Relaxed surfaces of RuMg2O3Ca3 (P4/nmm)

Miller indices refer to the conventional cell with roughly a = 3.5 Å, c = 24.2 Å. A slab's termination, or an adsorbate's site, needn't be the most stable one. Unless it was free, the lattice is the bulk crystal's, which may come from another functional.

A (001) slab (6 Ca, 4 Mg, 6 O and 2 Ru atoms, net moment 0.4 μB), relaxed in r2SCAN+rVV10:
18
Lattice="3.4304 0 0 0 3.4304 0 0 0 36.7731" pbc="T T F"
Ca 0.858 0.858 7.512
O 2.573 2.573 7.583
O 0.858 0.858 9.895
Ca 2.573 2.573 9.869
Ca 0.858 0.858 12.236
O 2.573 2.573 12.262
Mg 2.573 2.573 14.355
Mg 0.858 0.858 16.173
Ru 2.573 0.858 18.387
Ru 0.858 2.573 18.387
Mg 2.573 2.573 20.6
Mg 0.858 0.858 22.418
O 0.858 0.858 24.511
Ca 2.573 2.573 24.537
Ca 0.858 0.858 26.904
O 2.573 2.573 26.878
O 0.858 0.858 29.19
Ca 2.573 2.573 29.261

A (001) slab with Ca6O6 beyond the crystal's formula (12 Ca, 4 Mg, 12 O and 2 Ru atoms, net moment 0.4 μB), relaxed in r2SCAN+rVV10:
30
Lattice="3.4304 0 0 0 3.4304 0 0 0 50.9955" pbc="T T F"
Ca 2.573 2.573 7.527
O 0.858 0.858 7.577
Ca 0.858 0.858 9.877
O 2.573 2.573 9.885
Ca 2.573 2.573 12.249
O 0.858 0.858 12.276
Ca 0.858 0.858 14.625
O 2.573 2.573 14.644
O 0.858 0.858 17.025
Ca 2.573 2.573 16.998
Ca 0.858 0.858 19.369
O 2.573 2.573 19.37
Mg 2.573 2.573 21.471
Mg 0.858 0.858 23.285
Ru 2.573 0.858 25.498
Ru 0.858 2.573 25.498
Mg 2.573 2.573 27.711
Mg 0.858 0.858 29.525
O 0.858 0.858 31.625
Ca 2.573 2.573 31.627
Ca 0.858 0.858 33.998
O 2.573 2.573 33.97
O 0.858 0.858 36.352
Ca 2.573 2.573 36.37
Ca 0.858 0.858 38.747
O 2.573 2.573 38.719
O 0.858 0.858 41.111
Ca 2.573 2.573 41.119
O 2.573 2.573 43.418
Ca 0.858 0.858 43.469
